Relaxed structures: Fm-3m Cs2TeBr6(111) on F-43m GaAs(111)A

1 cell of Cs2TeBr6(111) on 4 of GaAs(111)A, with [1-10] along [10-1]; the film is strained by +3.9% and +3.9% in the plane and −2.1% along its normal. The learned potential PET-MAD placed the film on the substrate, for up to three pairs of terminations. DFT then relaxed up to 6 Å on each side of the interface, with the rest of the substrate held and the rest of the film rigid, and the same atoms of each slab alone.

The interface (28 As, 18 Br, 6 Cs, 28 Ga and 3 Te atoms), relaxed in r2SCAN+rVV10:
83
Lattice="7.9899 0 0 3.9949 6.9194 0 0 0 53.76" pbc="T T F"
Ga 7.99 0.002 7.167
As 4 2.304 8.033
As 5.91 5.815 8.448
As 7.991 2.205 8.457
As 10.081 5.816 8.454
Ga 3.998 0.146 9.115
Ga 2.131 3.383 9.11
Ga 5.864 3.388 9.114
Ga 0.01 0 9.676
As 5.997 3.462 11.643
As 9.984 3.462 11.638
As 7.992 6.913 11.642
As 0.001 0.001 11.977
Ga 1.998 1.153 12.531
Ga 5.992 1.153 12.531
Ga 3.995 4.613 12.531
Ga 7.99 4.613 12.531
As 1.998 1.153 14.978
As 5.992 1.153 14.978
As 3.995 4.613 14.978
As 7.99 4.613 14.978
Ga 3.995 2.307 15.793
Ga 7.99 2.307 15.793
Ga 5.992 5.766 15.793
Ga 9.987 5.766 15.793
As 3.995 2.307 18.239
As 7.99 2.307 18.239
As 5.992 5.766 18.239
As 9.987 5.766 18.239
Ga 0 0 19.055
Ga 3.995 0 19.055
Ga 1.998 3.46 19.055
Ga 5.992 3.46 19.055
As 0 0 21.501
As 3.995 0 21.501
As 1.998 3.46 21.501
As 5.992 3.46 21.501
Ga 1.998 1.153 22.317
Ga 5.992 1.153 22.317
Ga 3.995 4.613 22.317
Ga 7.99 4.613 22.317
As 1.988 1.146 24.753
As 6.003 1.153 24.752
As 4 4.621 24.752
As 8.001 4.619 24.779
Ga 3.991 2.304 25.535
Ga 7.988 2.303 25.62
Ga 5.989 5.765 25.62
Ga 10.005 5.776 25.625
As 3.977 2.294 27.998
As 7.984 2.054 28.081
As 5.772 5.883 28.081
As 10.268 5.927 28.085
Ga 6.097 3.518 28.308
Ga 9.855 3.558 28.315
Ga 8.009 6.753 28.316
Cs 0.014 0.003 31.209
Br 6.025 3.471 31.21
Br 9.958 3.51 31.193
Br 8.011 6.863 31.191
Te 3.996 2.303 32.692
Br 2.072 1.199 34.235
Cs 7.987 4.608 34.24
Br 5.922 1.166 34.251
Br 3.988 4.539 34.254
Cs 3.998 2.305 37.348
Br 7.977 2.369 37.298
Br 9.943 5.713 37.298
Br 6.065 5.75 37.296
Te 7.993 4.611 38.845
Cs 3.999 6.917 40.343
Br 6.044 3.507 40.391
Br 9.921 3.472 40.396
Br 8.012 6.85 40.394
Br 1.929 1.093 43.483
Br 6.084 1.114 43.477
Cs 7.997 4.608 43.501
Br 3.99 4.702 43.476
Te 4.001 6.914 45.083
Cs 4.01 2.306 46.333
Br 8.006 2.253 46.588
Br 5.948 5.77 46.581
Br 10.024 5.791 46.58

The strained slab of Fm-3m Cs2TeBr6(111) alone (18 Br, 6 Cs and 3 Te atoms), relaxed in r2SCAN+rVV10:
27
Lattice="7.9899 0 0 3.9949 6.9194 0 0 0 28.8" pbc="T T F"
Br 3.965 0.034 6.657
Br 2.042 3.445 6.666
Br 5.955 3.413 6.665
Cs 3.995 6.906 6.913
Te 3.989 2.292 8.163
Cs 7.986 4.602 9.745
Br 2.059 1.202 9.766
Br 5.897 1.171 9.767
Br 4.006 4.505 9.768
Cs 3.985 2.293 12.902
Br 7.964 2.357 12.853
Br 6.052 5.738 12.85
Br 9.93 5.701 12.853
Te 7.98 4.599 14.399
Br 6.031 3.495 15.946
Br 7.999 6.838 15.949
Cs 11.975 6.905 15.898
Br 9.907 3.46 15.95
Br 1.916 1.081 19.038
Br 6.071 1.103 19.032
Br 3.976 4.69 19.03
Cs 7.984 4.596 19.056
Te 3.987 6.902 20.637
Cs 3.996 2.295 21.888
Br 7.993 2.241 22.143
Br 5.935 5.758 22.135
Br 10.011 5.779 22.135

The interface (28 As, 18 Br, 6 Cs, 28 Ga and 3 Te atoms), relaxed in r2SCAN+rVV10:
83
Lattice="7.9899 0 0 3.9949 6.9194 0 0 0 53.76" pbc="T T F"
As 4.051 2.331 6.9
As 7.944 2.33 6.902
As 5.997 5.704 6.897
Ga 0.418 0.232 7.998
Ga 3.59 0.231 7.995
Ga 2.004 2.982 7.995
Ga 5.997 3.459 7.977
As 5.994 3.458 10.43
As 9.989 3.481 10.405
As 8.008 6.909 10.408
As 11.969 6.908 10.408
Ga 1.998 1.155 11.232
Ga 5.993 1.17 11.229
Ga 4.011 4.605 11.229
Ga 7.975 4.605 11.229
As 1.998 1.153 13.686
As 5.992 1.153 13.686
As 3.995 4.613 13.686
As 7.99 4.613 13.686
Ga 3.995 2.307 14.502
Ga 7.99 2.307 14.502
Ga 5.992 5.766 14.502
Ga 9.987 5.766 14.502
As 3.995 2.307 16.948
As 7.99 2.307 16.948
As 5.992 5.766 16.948
As 9.987 5.766 16.948
Ga 0 0 17.764
Ga 3.995 0 17.764
Ga 1.998 3.46 17.764
Ga 5.992 3.46 17.764
As 0 0 20.21
As 3.995 0 20.21
As 1.998 3.46 20.21
As 5.992 3.46 20.21
Ga 1.998 1.153 21.025
Ga 5.992 1.153 21.025
Ga 3.995 4.613 21.025
Ga 7.99 4.613 21.025
As 1.998 1.153 23.472
As 5.992 1.153 23.472
As 3.995 4.613 23.472
As 7.99 4.613 23.472
Ga 7.99 2.307 23.94
Ga 3.997 2.335 24.397
Ga 5.97 5.753 24.395
Ga 10.013 5.754 24.397
As 7.997 2.31 26.231
As 4.012 2.404 26.962
As 5.932 5.73 26.964
As 10.081 5.732 26.962
Ga 4.014 0.01 27.182
Ga 8.016 0.362 27.688
Ga 6.319 3.3 27.688
Ga 9.687 3.286 27.674
As 8.018 2.323 29.403
Br 2.053 1.117 31.433
Br 5.903 1.085 31.42
Br 7.947 4.686 31.428
Cs 3.983 4.614 31.719
Te 7.973 6.912 32.992
Cs 7.977 2.299 34.508
Br 3.984 2.268 34.555
Br 9.926 5.742 34.554
Br 6.017 5.805 34.57
Br 7.963 0.064 37.598
Br 6.051 3.445 37.595
Br 9.929 3.408 37.598
Cs 7.979 6.919 37.647
Te 7.979 2.306 39.144
Cs 3.985 4.611 40.643
Br 1.917 1.167 40.695
Br 6.031 1.202 40.69
Br 7.998 4.545 40.694
Cs 7.984 2.303 43.8
Br 3.976 2.397 43.775
Br 5.91 5.707 43.782
Br 10.065 5.729 43.777
Te 3.987 4.609 45.382
Cs 3.996 0.001 46.632
Br 2.021 3.486 46.88
Br 5.934 3.464 46.88
Br 3.997 6.867 46.888
